Relaxed structures from a DFT study of 4H-SiC (P63mc) with Te on 1.56% of the Si sites (7.6×10²⁰ cm⁻³); periodic array of neutral dopants, site beside 4 C (hexagonal), at the undoped r2SCAN lattice

They can include metastable forms, forms that only their symmetry keeps from distorting, and reference structures, such as a clean host or a free molecule. Many lattices were held, and may come from another functional.

A doped cell (64 C, 63 Si and 1 Te atoms), relaxed in r2SCAN on the undoped crystal's lattice:
128
Lattice="0 0 10.0772 12.3113 0 0 -6.1556 10.6619 0" pbc="T T T"
Si 6.174 0 0
Si -1.516 2.666 0.015
Si 4.631 2.666 -0.001
Si 7.708 2.658 0.006
Si -3.069 5.315 0
Si 3.081 5.329 0.002
Si 6.162 5.318 -0.001
Si 3.089 10.642 0.015
Te -5.862 10.492 0.132
C 3.076 0.02 1.891
C 6.153 0.002 1.887
C -1.545 2.679 1.901
C 1.53 2.669 1.887
C 4.617 2.67 1.887
C 7.696 2.665 1.894
C -0.007 5.338 1.885
C 3.074 5.333 1.886
C 6.152 5.329 1.887
C 9.23 5.333 1.887
C -1.552 8.004 1.881
C 1.529 7.999 1.885
C 4.609 8.003 1.887
C 7.676 7.988 1.891
C 3.063 10.661 1.901
C 12.22 0.053 2.185
Si 3.079 1.788 2.522
Si 6.153 1.779 2.52
Si 9.232 1.778 2.531
Si 4.614 4.444 2.516
Si 7.692 4.443 2.52
Si -1.547 4.454 2.523
Si 1.535 4.455 2.516
Si -3.088 7.107 2.516
Si -0.011 7.114 2.515
Si 3.065 7.105 2.516
Si 6.147 7.102 2.522
Si -4.614 9.772 2.525
Si -1.544 9.783 2.516
Si 1.525 9.774 2.523
Si -0.025 1.836 2.594
Si 4.553 9.765 2.594
C 3.074 1.784 4.413
C 6.155 1.778 4.416
C 9.237 1.775 4.426
C -1.542 4.446 4.418
C 4.614 4.444 4.412
C 7.693 4.442 4.416
C 1.535 4.457 4.402
C -3.077 7.105 4.407
C -0.006 7.112 4.409
C 3.063 7.104 4.402
C 6.147 7.107 4.413
C -4.608 9.769 4.428
C -1.536 9.774 4.407
C 1.535 9.775 4.418
C 0.003 1.807 4.465
C 4.592 9.756 4.465
Si 0.001 -0.001 5.038
Si 3.084 -0.001 5.028
Si 6.154 0.001 5.039
Si 1.545 2.694 5.036
Si 4.616 2.668 5.039
Si 7.695 2.665 5.042
Si -0.003 5.337 5.035
Si 3.074 5.333 5.032
Si 6.153 5.331 5.039
Si 9.231 5.332 5.039
Si -4.613 7.991 5.028
Si -1.542 7.998 5.032
Si 1.532 7.996 5.035
Si 4.595 7.977 5.036
Si -1.542 2.675 5.06
Si 3.068 10.66 5.06
C 3.099 -0.001 6.905
C 6.164 0.001 6.927
C 9.239 -0.001 6.943
C -1.536 2.661 6.943
C 1.546 2.698 6.899
C 4.621 2.667 6.928
C 7.7 2.662 6.932
C -3.074 5.323 6.927
C -0.001 5.335 6.924
C 3.077 5.332 6.92
C 6.157 5.327 6.928
C -4.605 7.978 6.905
C -1.538 7.996 6.919
C 1.535 7.995 6.924
C 4.592 7.974 6.899
C -6.137 10.651 6.94
Si 1.58 0.925 7.484
Si 6.144 8.831 7.484
Si -3.078 8.885 7.54
Si 4.629 0.89 7.559
Si 7.702 0.887 7.566
Si 10.789 0.879 7.56
Si 9.239 3.548 7.566
Si 0.005 3.56 7.553
Si 3.085 3.561 7.557
Si 6.161 3.551 7.561
Si -1.54 6.221 7.554
Si 1.54 6.219 7.555
Si 4.614 6.21 7.557
Si 7.699 6.208 7.559
Si -0.002 8.885 7.554
Si 3.075 8.877 7.553
C 1.737 1.071 9.316
C 6.096 8.621 9.316
C -1.541 6.222 9.449
C -3.083 8.888 9.43
C -0.003 8.885 9.449
C 4.655 0.889 9.452
C 7.719 0.881 9.46
C 10.785 0.881 9.462
C 6.171 3.545 9.454
C 9.252 3.536 9.46
C 0.009 3.565 9.45
C 3.107 3.582 9.453
C 1.54 6.219 9.452
C 4.607 6.18 9.453
C 7.713 6.186 9.452
C 3.073 8.872 9.45
Si 3.114 0.003 10.076
Si 1.571 2.739 10.069
Si -0.004 5.341 10.075
Si 4.569 7.932 10.069
Si -1.546 8.001 10.068
Si 1.528 7.994 10.075
Si 7.71 7.964 10.076

A doped cell (64 C, 63 Si and 1 Te atoms), relaxed in r2SCAN on the undoped crystal's lattice:
128
Lattice="0 0 10.0772 12.3113 0 0 -6.1556 10.6619 0" pbc="T T T"
Si -1.539 2.672 0.001
Si -3.079 5.33 0
Si 0.001 5.33 0
Si -4.611 7.993 0.001
Si -1.539 7.997 0
Si 1.534 7.993 0.001
C 3.112 0.002 1.881
C 6.121 0.002 1.881
C 0.254 0.147 1.88
C 8.98 0.147 1.88
C 1.558 2.695 1.881
C 4.617 2.665 1.885
C 7.676 2.695 1.881
C 10.772 2.663 1.896
C -3.076 5.332 1.889
C -0.002 5.332 1.889
C 3.062 5.3 1.881
C 6.171 5.3 1.881
C 4.617 7.703 1.88
C -1.539 7.994 1.889
C 1.541 7.998 1.896
C 7.692 7.998 1.896
Te 4.617 9.773 2.155
Si 0.043 1.844 2.543
Si 3.082 1.779 2.515
Si 6.152 1.779 2.515
Si 9.19 1.844 2.543
Si -1.539 4.449 2.522
Si 1.538 4.443 2.514
Si 4.617 4.438 2.515
Si 7.695 4.443 2.514
Si 3.041 7.037 2.543
Si 6.192 7.037 2.543
Si -3.072 7.105 2.522
Si -0.006 7.105 2.522
Si -4.537 9.777 2.543
Si -1.539 9.772 2.514
Si 1.459 9.777 2.543
C 0.002 1.788 4.423
C 3.077 1.777 4.412
C 6.156 1.777 4.412
C 9.232 1.788 4.423
C -1.539 4.446 4.415
C 1.537 4.443 4.411
C 4.617 4.443 4.412
C 7.696 4.443 4.411
C -3.075 7.106 4.415
C -0.003 7.106 4.415
C 3.069 7.101 4.423
C 6.165 7.101 4.423
C -4.606 9.769 4.423
C -1.539 9.772 4.411
C 1.528 9.769 4.423
C 4.617 9.773 4.431
Si 0.009 0.005 5.034
Si 3.085 0.001 5.042
Si 6.149 0.001 5.042
Si 9.225 0.005 5.034
Si -1.539 2.674 5.045
Si 1.543 2.671 5.042
Si 4.617 2.665 5.034
Si 7.69 2.671 5.042
Si -3.078 5.331 5.04
Si 0 5.331 5.04
Si 3.076 5.324 5.042
Si 6.158 5.324 5.042
Si -4.609 7.992 5.045
Si -1.539 7.996 5.04
Si 1.532 7.992 5.045
Si 4.617 7.986 5.034
C 0.001 0.001 6.927
C 3.082 -0.001 6.925
C 6.152 -0.001 6.925
C 9.232 0.001 6.927
C -1.539 2.669 6.927
C 1.54 2.669 6.925
C 4.617 2.665 6.921
C 7.693 2.669 6.925
C -3.078 5.331 6.928
C 0 5.331 6.928
C 3.075 5.328 6.925
C 6.158 5.328 6.925
C -4.613 7.994 6.927
C -1.539 7.996 6.928
C 1.535 7.994 6.927
C 4.617 7.995 6.927
Si 1.546 0.893 7.553
Si 4.617 0.89 7.557
Si 7.687 0.893 7.553
Si 10.772 0.895 7.559
Si 0 3.555 7.56
Si 3.079 3.553 7.557
Si 6.154 3.553 7.557
Si 9.233 3.555 7.56
Si -1.539 6.219 7.56
Si 1.538 6.219 7.56
Si 4.617 6.211 7.553
Si 7.695 6.219 7.56
Si -3.077 8.885 7.56
Si -0.001 8.885 7.56
Si 3.073 8.882 7.559
Si 6.161 8.882 7.559
C 1.552 0.896 9.435
C 4.617 0.891 9.447
C 7.682 0.896 9.435
C 3.08 3.553 9.447
C 6.154 3.553 9.447
C 4.617 6.205 9.435
C 10.772 0.905 9.455
C 0.001 3.555 9.455
C 9.232 3.555 9.455
C -1.539 6.219 9.454
C 1.538 6.218 9.455
C 7.695 6.218 9.455
C -3.076 8.885 9.455
C -0.002 8.885 9.455
C 3.064 8.877 9.455
C 6.17 8.877 9.455
Si 0.009 0.005 10.059
Si 3.083 0.002 10.071
Si 6.151 0.002 10.071
Si 9.224 0.005 10.059
Si 1.544 2.669 10.071
Si 4.617 2.665 10.073
Si 7.69 2.669 10.071
Si 3.077 5.325 10.071
Si 6.156 5.325 10.071
Si 4.617 7.986 10.059
